Relaxed crystal structures

YSb (P-6m2), relaxed in r2SCAN:
{"group": "P-6m2", "cell": {"a": 4.27, "c": 3.909}, "sites": [["Y", "1a", 0, 0, 0], ["Sb", "1d", "1/3", "2/3", 0.5]]}

LaSb (P-6m2), relaxed in r2SCAN:
{"group": "P-6m2", "cell": {"a": 4.49, "c": 4.126}, "sites": [["La", "1a", 0, 0, 0], ["Sb", "1d", "1/3", "2/3", 0.5]]}

YAs (P-6m2), relaxed in r2SCAN:
{"group": "P-6m2", "cell": {"a": 4.007, "c": 3.666}, "sites": [["Y", "1a", 0, 0, 0], ["As", "1d", "1/3", "2/3", 0.5]]}

YBi (P-6m2), relaxed in r2SCAN:
{"group": "P-6m2", "cell": {"a": 4.349, "c": 3.989}, "sites": [["Y", "1a", 0, 0, 0], ["Bi", "1d", "1/3", "2/3", 0.5]]}

MgTe (P-6m2), relaxed in r2SCAN:
{"group": "P-6m2", "cell": {"a": 4.116, "c": 3.776}, "sites": [["Mg", "1a", 0, 0, 0], ["Te", "1d", "1/3", "2/3", 0.5]]}

ScAs (P-6m2), relaxed in r2SCAN:
{"group": "P-6m2", "cell": {"a": 3.787, "c": 3.444}, "sites": [["Sc", "1a", 0, 0, 0], ["As", "1d", "1/3", "2/3", 0.5]]}

InBi (P-6m2), relaxed in PBEsol:
{"group": "P-6m2", "cell": {"a": 4.429, "c": 3.694}, "sites": [["In", "1a", 0, 0, 0], ["Bi", "1d", "1/3", "2/3", 0.5]]}

LuBi (P-6m2), relaxed in r2SCAN:
{"group": "P-6m2", "cell": {"a": 4.27, "c": 3.911}, "sites": [["Lu", "1a", 0, 0, 0], ["Bi", "1d", "1/3", "2/3", 0.5]]}
